Relaxed structures: Y4Te3SeS3

In Y4Te3SeS3, every Y atom was replaced by Sc, La or Lu. Each began in the structure of Y4Te3SeS3, and the atoms and the lattice relaxed within its symmetry.

Y4Te3SeS3 (C2), relaxed in r2SCAN+SOC (our DFT code):
{"group": "C2", "cell": {"a": 6.8, "b": 13.912, "c": 6.816, "beta": 103.79}, "sites": [["S", "2a", 0, 0.7164, 0], ["S", "2b", 0, 0.2124, 0.5], ["S", "2b", 0, 0.7857, 0.5], ["Se", "2a", 0, 0.2892, 0], ["Te", "2a", 0, 0.9998, 0], ["Te", "4c", 0.1321, 0.5006, 0.371], ["Y", "4c", 0.2385, 0.6591, 0.7429], ["Y", "4c", 0.2476, 0.3386, 0.7385]]}

Y4Te3SeS3 (C2), relaxed in vdW-DF-cx (SIESTA):
{"group": "C2", "cell": {"a": 6.73, "b": 13.746, "c": 6.75, "beta": 104.05}, "sites": [["S", "2a", 0, 0.715, 0], ["S", "2b", 0, 0.2091, 0.5], ["S", "2b", 0, 0.7886, 0.5], ["Se", "2a", 0, 0.2909, 0], ["Te", "2a", 0, 0.9996, 0], ["Te", "4c", 0.136, 0.5007, 0.3663], ["Y", "4c", 0.2361, 0.6585, 0.7415], ["Y", "4c", 0.245, 0.3392, 0.7363]]}

Sc4Te3SeS3 (C2), relaxed in PBEsol (our DFT code):
{"group": "C2", "cell": {"a": 6.344, "b": 13.073, "c": 6.367, "beta": 104.76}, "sites": [["S", "2a", 0, 0.7148, 0], ["S", "2b", 0, 0.209, 0.5], ["S", "2b", 0, 0.7897, 0.5], ["Sc", "4c", 0.2315, 0.6588, 0.7379], ["Sc", "4c", 0.2425, 0.3387, 0.734], ["Se", "2a", 0, 0.29, 0], ["Te", "2a", 0, 0.9999, 0], ["Te", "4c", 0.1394, 0.5008, 0.362]]}

Sc4Te3SeS3 (C2), relaxed in r2SCAN+SOC (our DFT code):
{"group": "C2", "cell": {"a": 6.449, "b": 13.286, "c": 6.464, "beta": 104.76}, "sites": [["S", "2a", 0, 0.7157, 0], ["S", "2b", 0, 0.2122, 0.5], ["S", "2b", 0, 0.787, 0.5], ["Sc", "4c", 0.2342, 0.6595, 0.7396], ["Sc", "4c", 0.2455, 0.3376, 0.737], ["Se", "2a", 0, 0.2887, 0], ["Te", "2a", 0, 0.9998, 0], ["Te", "4c", 0.1381, 0.5012, 0.3664]]}

Sc4Te3SeS3 (C2), relaxed in vdW-DF-cx (SIESTA):
{"group": "C2", "cell": {"a": 6.39, "b": 13.183, "c": 6.414, "beta": 104.89}, "sites": [["S", "2a", 0, 0.7146, 0], ["S", "2b", 0, 0.2094, 0.5], ["S", "2b", 0, 0.7894, 0.5], ["Sc", "4c", 0.2313, 0.6588, 0.738], ["Sc", "4c", 0.2426, 0.3384, 0.7341], ["Se", "2a", 0, 0.2901, 0], ["Te", "2a", 0, 0.9997, 0], ["Te", "4c", 0.1419, 0.5013, 0.3613]]}

La4Te3SeS3 (C2), relaxed in PBEsol (our DFT code):
{"group": "C2", "cell": {"a": 7.01, "b": 14.424, "c": 7.025, "beta": 101.16}, "sites": [["La", "4c", 0.2404, 0.6568, 0.7449], ["La", "4c", 0.2488, 0.3417, 0.7388], ["S", "2a", 0, 0.7234, 0], ["S", "2b", 0, 0.2173, 0.5], ["S", "2b", 0, 0.7794, 0.5], ["Se", "2a", 0, 0.2831, 0], ["Te", "2a", 0, 0, 0], ["Te", "4c", 0.1286, 0.4999, 0.3707]]}

La4Te3SeS3 (C2), relaxed in r2SCAN+SOC (our DFT code):
{"group": "C2", "cell": {"a": 7.126, "b": 14.664, "c": 7.142, "beta": 101.58}, "sites": [["La", "4c", 0.2417, 0.6575, 0.7454], ["La", "4c", 0.25, 0.3408, 0.7401], ["S", "2a", 0, 0.7222, 0], ["S", "2b", 0, 0.2178, 0.5], ["S", "2b", 0, 0.7794, 0.5], ["Se", "2a", 0, 0.2838, 0], ["Te", "2a", 0, 0, 0], ["Te", "4c", 0.1266, 0.5001, 0.3734]]}

La4Te3SeS3 (C2), relaxed in vdW-DF-cx (SIESTA):
{"group": "C2", "cell": {"a": 7.068, "b": 14.478, "c": 7.088, "beta": 102.01}, "sites": [["La", "4c", 0.2399, 0.6568, 0.7449], ["La", "4c", 0.2478, 0.3414, 0.738], ["S", "2a", 0, 0.7204, 0], ["S", "2b", 0, 0.2139, 0.5], ["S", "2b", 0, 0.7826, 0.5], ["Se", "2a", 0, 0.2867, 0], ["Te", "2a", 0, 0.9997, 0], ["Te", "4c", 0.1307, 0.5002, 0.3697]]}

Lu4Te3SeS3 (C2), relaxed in PBEsol (our DFT code):
{"group": "C2", "cell": {"a": 6.568, "b": 13.467, "c": 6.584, "beta": 104.46}, "sites": [["Lu", "4c", 0.2349, 0.6587, 0.7405], ["Lu", "4c", 0.2445, 0.3391, 0.7356], ["S", "2a", 0, 0.7148, 0], ["S", "2b", 0, 0.209, 0.5], ["S", "2b", 0, 0.789, 0.5], ["Se", "2a", 0, 0.2908, 0], ["Te", "2a", 0, 0.9997, 0], ["Te", "4c", 0.1362, 0.5006, 0.3663]]}

Lu4Te3SeS3 (C2), relaxed in r2SCAN+SOC (our DFT code):
{"group": "C2", "cell": {"a": 6.655, "b": 13.658, "c": 6.667, "beta": 104.37}, "sites": [["Lu", "4c", 0.2369, 0.6592, 0.7417], ["Lu", "4c", 0.2467, 0.3383, 0.7377], ["S", "2a", 0, 0.7155, 0], ["S", "2b", 0, 0.2117, 0.5], ["S", "2b", 0, 0.7867, 0.5], ["Se", "2a", 0, 0.2897, 0], ["Te", "2a", 0, 0.9998, 0], ["Te", "4c", 0.1353, 0.5009, 0.3695]]}

Lu4Te3SeS3 (C2), relaxed in vdW-DF-cx (SIESTA):
{"group": "C2", "cell": {"a": 6.606, "b": 13.548, "c": 6.622, "beta": 104.66}, "sites": [["Lu", "4c", 0.2346, 0.6584, 0.7403], ["Lu", "4c", 0.2442, 0.3392, 0.7353], ["S", "2a", 0, 0.7142, 0], ["S", "2b", 0, 0.2085, 0.5], ["S", "2b", 0, 0.7895, 0.5], ["Se", "2a", 0, 0.2913, 0], ["Te", "2a", 0, 0.9996, 0], ["Te", "4c", 0.1387, 0.5008, 0.365]]}

La4Te3SeS3 (C2), held on the lattice of Y4Te3SeS3, relaxed in r2SCAN (our DFT code):
{"group": "C2", "cell": {"a": 6.8, "b": 13.914, "c": 6.816, "beta": 103.77}, "sites": [["La", "4c", 0.2386, 0.6565, 0.7443], ["La", "4c", 0.2453, 0.342, 0.7365], ["S", "2a", 0, 0.7147, 0], ["S", "2b", 0, 0.2045, 0.5], ["S", "2b", 0, 0.7912, 0.5], ["Se", "2a", 0, 0.293, 0], ["Te", "2a", 0, 0.9994, 0], ["Te", "4c", 0.1314, 0.5002, 0.3682]]}

La4Te3SeS3 (C2), held on the lattice of Y4Te3SeS3, relaxed in PBEsol (our DFT code):
{"group": "C2", "cell": {"a": 6.702, "b": 13.678, "c": 6.723, "beta": 103.9}, "sites": [["La", "4c", 0.2368, 0.6563, 0.7436], ["La", "4c", 0.2433, 0.3421, 0.7347], ["S", "2a", 0, 0.715, 0], ["S", "2b", 0, 0.2017, 0.5], ["S", "2b", 0, 0.7931, 0.5], ["Se", "2a", 0, 0.2938, 0], ["Te", "2a", 0, 0.9992, 0], ["Te", "4c", 0.134, 0.5002, 0.3659]]}

La4Te3SeS3 (C2), held on the lattice of Y4Te3SeS3, relaxed in r2SCAN+SOC (our DFT code):
{"group": "C2", "cell": {"a": 6.8, "b": 13.912, "c": 6.816, "beta": 103.79}, "sites": [["La", "4c", 0.2383, 0.6564, 0.7441], ["La", "4c", 0.2451, 0.342, 0.7364], ["S", "2a", 0, 0.7147, 0], ["S", "2b", 0, 0.2044, 0.5], ["S", "2b", 0, 0.7913, 0.5], ["Se", "2a", 0, 0.2929, 0], ["Te", "2a", 0, 0.9994, 0], ["Te", "4c", 0.1318, 0.5002, 0.3677]]}

La4Te3SeS3 (C2), held on the lattice of Y4Te3SeS3, relaxed in vdW-DF-cx (SIESTA):
{"group": "C2", "cell": {"a": 6.729, "b": 13.747, "c": 6.75, "beta": 104.05}, "sites": [["La", "4c", 0.236, 0.6559, 0.7432], ["La", "4c", 0.2422, 0.3423, 0.7337], ["S", "2a", 0, 0.7136, 0], ["S", "2b", 0, 0.2002, 0.5], ["S", "2b", 0, 0.7945, 0.5], ["Se", "2a", 0, 0.2951, 0], ["Te", "2a", 0, 0.999, 0], ["Te", "4c", 0.1376, 0.5005, 0.3629]]}
